Relaxed structures: Fm-3m KF(100) on R-3m RbYS2(10-11)

9 cells of KF(100) on 4 of RbYS2(10-11), with [01-3] along [1-210]; the film is strained by +3.8% and −4.0% in the plane and +0.2% along its normal. The learned potential PET-MAD placed the film on the substrate, for up to three pairs of terminations. DFT then relaxed up to 6 Å on each side of the interface, with the rest of the substrate held and the rest of the film rigid, and the same atoms of each slab alone.

The interface (63 F, 63 K, 24 Rb, 48 S and 24 Y atoms), relaxed in r2SCAN+rVV10:
222
Lattice="-8.095 0 0 4.0475 -15.4115 0 0 0 53.76" pbc="T T F"
Rb -2.048 -10.569 7.178
Rb -4.072 -2.863 7.178
S -4.017 -8.286 8.18
S -0.031 -8.341 8.215
S -6.041 -0.58 8.18
S -2.055 -0.635 8.215
Y -4.06 -14.72 9.278
Y 0.01 -14.66 9.323
Y -6.084 -7.014 9.278
Y -2.014 -6.955 9.323
S -2.041 -12.874 9.998
S -4.065 -5.168 9.998
S 2.041 -12.941 10.063
S 0.018 -5.235 10.063
Rb -4.1 -10.432 10.716
Rb 0.055 -10.448 10.74
Rb -6.124 -2.726 10.716
Rb -1.969 -2.743 10.74
S -2.035 -7.933 11.77
S 2.037 -7.93 11.758
S -4.059 -0.227 11.77
S 0.013 -0.224 11.758
Y -2.025 -13.92 12.61
Y 2.028 -13.941 12.621
Y -4.049 -6.214 12.61
Y 0.004 -6.235 12.621
S -4.048 -12.314 13.542
S 0 -12.314 13.542
S -6.071 -4.608 13.542
S -2.024 -4.608 13.542
Rb -2.024 -9.832 14.344
Rb 2.024 -9.832 14.344
Rb -4.048 -2.126 14.344
Rb 0 -2.126 14.344
S -2.024 -15.055 15.145
S 2.024 -15.055 15.145
S -4.047 -7.35 15.145
S 0 -7.35 15.145
Y -4.047 -13.419 16.076
Y 0 -13.419 16.076
Y -6.071 -5.713 16.076
Y -2.024 -5.713 16.076
S -2.024 -11.782 17.007
S 2.024 -11.782 17.007
S -4.048 -4.077 17.007
S 0 -4.077 17.007
Rb -4.048 -9.3 17.808
Rb 0 -9.3 17.808
Rb -6.071 -1.595 17.808
Rb -2.024 -1.595 17.808
S -4.048 -14.524 18.61
S 0 -14.524 18.61
S -6.071 -6.818 18.61
S -2.024 -6.818 18.61
Y -2.024 -12.887 19.541
Y 2.024 -12.887 19.541
Y -4.048 -5.182 19.541
Y 0 -5.182 19.541
S -4.048 -11.251 20.472
S 0 -11.251 20.472
S -6.071 -3.545 20.472
S -2.024 -3.545 20.472
Rb -2.024 -8.769 21.273
Rb 2.024 -8.769 21.273
Rb -4.048 -1.063 21.273
Rb 0 -1.063 21.273
S -2.024 -13.992 22.074
S 2.024 -13.992 22.074
S -4.047 -6.287 22.074
S 0 -6.287 22.074
Y -4.05 -12.37 22.985
Y -0.001 -12.38 22.981
Y -6.069 -4.664 22.993
Y -2.023 -4.676 22.995
S -2.017 -10.662 23.852
S 2.012 -10.669 23.859
S -4.04 -2.962 23.864
S -0.001 -2.966 23.859
Rb -4.097 -8.17 24.892
Rb 0.054 -8.176 24.927
Rb -6.122 -0.473 24.907
Rb -1.979 -0.476 24.867
S -4.067 -13.393 25.541
S 0.007 -13.436 25.574
S -6.074 -5.67 25.563
S -2.009 -5.718 25.601
Y -2.037 -11.673 26.278
Y 2.021 -11.633 26.312
Y -4.049 -3.941 26.318
Y 0.022 -3.903 26.324
S -4.037 -10.34 27.428
S -2.024 -2.59 27.405
S -0.038 -10.369 27.481
S -6.037 -2.596 27.476
Rb -2.068 -7.907 28.319
Rb -3.979 -0.103 28.317
F -1.16 -6.184 30.432
F -1.462 -14.6 30.452
K -2.203 -11.901 30.544
K -5.314 -10.27 30.474
K -1.86 -3.399 30.539
K 0.003 -0.08 30.506
K 1.307 -5.134 30.594
F -2.625 -0.755 30.645
F -4.643 -12.896 30.72
F -2.779 -9.247 30.699
K -5.098 -1.927 30.743
K -0.22 -8.714 30.822
F -6.014 -7.673 30.805
F -4.293 -4.348 30.805
K 0.987 -13.587 30.892
F 0.303 -11.188 30.941
K -3.662 -6.794 30.924
F 0.557 -2.625 30.898
K -1.574 -14.572 33.258
K -4.676 -12.844 33.319
F -2.208 -12.006 33.283
F -5.347 -10.279 33.305
K -2.887 -9.447 33.325
K -1.101 -6.003 33.29
F 1.345 -5.17 33.312
F -1.828 -3.468 33.309
F -4.959 -1.72 33.348
K -2.461 -0.892 33.298
F -8.086 -0.01 33.267
F 0.917 -13.737 33.412
K 0.269 -11.142 33.432
F -0.422 -8.557 33.39
K -6.039 -7.731 33.386
F -3.561 -6.854 33.431
K -4.292 -4.283 33.387
K 0.637 -2.592 33.395
F -1.558 -14.573 35.99
K 0.916 -13.716 35.99
F -4.706 -12.86 35.99
K -2.232 -12.004 35.99
F 0.241 -11.148 35.99
K -5.38 -10.292 35.99
F -2.907 -9.435 35.99
K -0.433 -8.579 35.99
F -6.055 -7.723 35.99
K -3.581 -6.867 35.99
F -1.108 -6.011 35.99
K -6.729 -5.154 35.99
F -4.256 -4.298 35.99
K -1.782 -3.442 35.99
F -7.404 -2.586 35.99
K -4.931 -1.73 35.99
F -2.457 -0.874 35.99
K -8.079 -0.017 35.99
K -1.558 -14.573 38.634
F 0.916 -13.716 38.634
K -4.706 -12.86 38.634
F -2.232 -12.004 38.634
K 0.241 -11.148 38.634
F -5.38 -10.292 38.634
K -2.907 -9.435 38.634
F -0.433 -8.579 38.634
K -6.055 -7.723 38.634
F -3.581 -6.867 38.634
K -1.108 -6.011 38.634
F -6.729 -5.154 38.634
K -4.256 -4.298 38.634
F -1.782 -3.442 38.634
K -7.404 -2.586 38.634
F -4.931 -1.73 38.634
K -2.457 -0.874 38.634
F -8.079 -0.017 38.634
F -1.558 -14.573 41.278
K 0.916 -13.716 41.278
F -4.706 -12.86 41.278
K -2.232 -12.004 41.278
F 0.241 -11.148 41.278
K -5.38 -10.292 41.278
F -2.907 -9.435 41.278
K -0.433 -8.579 41.278
F -6.055 -7.723 41.278
K -3.581 -6.867 41.278
F -1.108 -6.011 41.278
K -6.729 -5.154 41.278
F -4.256 -4.298 41.278
K -1.782 -3.442 41.278
F -7.404 -2.586 41.278
K -4.931 -1.73 41.278
F -2.457 -0.874 41.278
K -8.079 -0.017 41.278
K -1.549 -14.565 43.924
F 0.918 -13.713 43.936
K -4.697 -12.852 43.924
F -2.23 -12 43.936
K 0.25 -11.14 43.924
F -5.378 -10.288 43.936
K -2.898 -9.428 43.924
F -0.431 -8.575 43.936
K -6.046 -7.715 43.924
F -3.579 -6.863 43.936
K -1.099 -6.003 43.924
F -6.727 -5.151 43.936
K -4.247 -4.29 43.924
F -1.78 -3.438 43.936
K -7.395 -2.578 43.924
F -4.928 -1.726 43.936
K -2.448 -0.866 43.924
F -8.076 -0.013 43.936
F -1.56 -14.574 46.545
F -4.708 -12.862 46.545
F 0.239 -11.149 46.545
F -2.909 -9.437 46.545
F -6.057 -7.724 46.545
F -1.11 -6.012 46.545
F -4.258 -4.3 46.545
F -7.406 -2.587 46.545
F -2.459 -0.875 46.545
K 0.915 -13.716 46.57
K -2.233 -12.004 46.57
K -5.381 -10.291 46.57
K -0.435 -8.579 46.57
K -3.583 -6.866 46.57
K -6.731 -5.154 46.57
K -1.784 -3.442 46.57
K -4.932 -1.729 46.57
K -8.08 -0.017 46.57

The strained slab of Fm-3m KF(100) alone (63 F and 63 K atoms), relaxed in r2SCAN+rVV10:
126
Lattice="-8.095 0 0 4.0475 -15.4115 0 0 0 30.24" pbc="T T F"
F -1.558 -14.572 7.204
K 0.916 -13.716 7.184
F -4.706 -12.86 7.204
K -2.232 -12.003 7.184
F 0.241 -11.147 7.204
K -5.38 -10.291 7.184
F -2.907 -9.435 7.204
K -0.433 -8.578 7.184
F -6.055 -7.723 7.204
K -3.581 -6.866 7.184
F -1.108 -6.01 7.204
K -6.729 -5.154 7.184
F -4.256 -4.298 7.204
K -1.782 -3.441 7.184
F -7.404 -2.586 7.204
K -4.93 -1.729 7.184
F -2.457 -0.873 7.204
K -8.078 -0.016 7.184
K -1.556 -14.572 9.833
F 0.916 -13.716 9.825
K -4.705 -12.859 9.833
F -2.232 -12.003 9.825
K 0.242 -11.147 9.833
F -5.38 -10.291 9.825
K -2.906 -9.435 9.833
F -0.433 -8.578 9.825
K -6.054 -7.722 9.833
F -3.581 -6.866 9.825
K -1.107 -6.01 9.833
F -6.729 -5.154 9.825
K -4.255 -4.297 9.833
F -1.782 -3.441 9.825
K -7.403 -2.585 9.833
F -4.93 -1.729 9.825
K -2.456 -0.873 9.833
F -8.078 -0.016 9.825
F -1.556 -14.572 12.476
K 0.917 -13.716 12.476
F -4.704 -12.86 12.476
K -2.231 -12.004 12.476
F 0.243 -11.147 12.476
K -5.379 -10.291 12.476
F -2.905 -9.435 12.476
K -0.432 -8.579 12.476
F -6.053 -7.723 12.476
K -3.58 -6.866 12.476
F -1.106 -6.01 12.476
K -6.728 -5.154 12.476
F -4.255 -4.298 12.476
K -1.781 -3.442 12.476
F -7.403 -2.585 12.476
K -4.929 -1.729 12.476
F -2.456 -0.873 12.476
K -8.077 -0.017 12.476
K -1.556 -14.572 15.12
F 0.917 -13.716 15.12
K -4.704 -12.86 15.12
F -2.231 -12.004 15.12
K 0.243 -11.147 15.12
F -5.379 -10.291 15.12
K -2.905 -9.435 15.12
F -0.432 -8.579 15.12
K -6.053 -7.723 15.12
F -3.58 -6.866 15.12
K -1.106 -6.01 15.12
F -6.728 -5.154 15.12
K -4.255 -4.298 15.12
F -1.781 -3.442 15.12
K -7.403 -2.585 15.12
F -4.929 -1.729 15.12
K -2.456 -0.873 15.12
F -8.077 -0.017 15.12
F -1.556 -14.572 17.765
K 0.917 -13.716 17.765
F -4.704 -12.86 17.765
K -2.231 -12.004 17.765
F 0.243 -11.147 17.765
K -5.379 -10.291 17.765
F -2.905 -9.435 17.765
K -0.432 -8.579 17.765
F -6.053 -7.723 17.765
K -3.58 -6.866 17.765
F -1.106 -6.01 17.765
K -6.728 -5.154 17.765
F -4.255 -4.298 17.765
K -1.781 -3.442 17.765
F -7.403 -2.585 17.765
K -4.929 -1.729 17.765
F -2.456 -0.873 17.765
K -8.077 -0.017 17.765
K -1.547 -14.564 20.411
F 0.919 -13.712 20.422
K -4.695 -12.852 20.411
F -2.229 -12 20.422
K 0.252 -11.139 20.411
F -5.377 -10.287 20.422
K -2.897 -9.427 20.411
F -0.43 -8.575 20.422
K -6.044 -7.715 20.411
F -3.578 -6.862 20.422
K -1.098 -6.002 20.411
F -6.726 -5.15 20.422
K -4.246 -4.29 20.411
F -1.779 -3.438 20.422
K -7.394 -2.577 20.411
F -4.927 -1.725 20.422
K -2.447 -0.865 20.411
F -8.075 -0.013 20.422
F -1.558 -14.573 23.032
F -4.706 -12.861 23.032
F 0.241 -11.149 23.032
F -2.908 -9.436 23.032
F -6.056 -7.724 23.032
F -1.109 -6.011 23.032
F -4.257 -4.299 23.032
F -7.405 -2.587 23.032
F -2.458 -0.874 23.032
K 0.916 -13.715 23.056
K -2.232 -12.003 23.056
K -5.38 -10.29 23.056
K -0.433 -8.578 23.056
K -3.581 -6.866 23.056
K -6.729 -5.153 23.056
K -1.782 -3.441 23.056
K -4.93 -1.729 23.056
K -8.078 -0.016 23.056
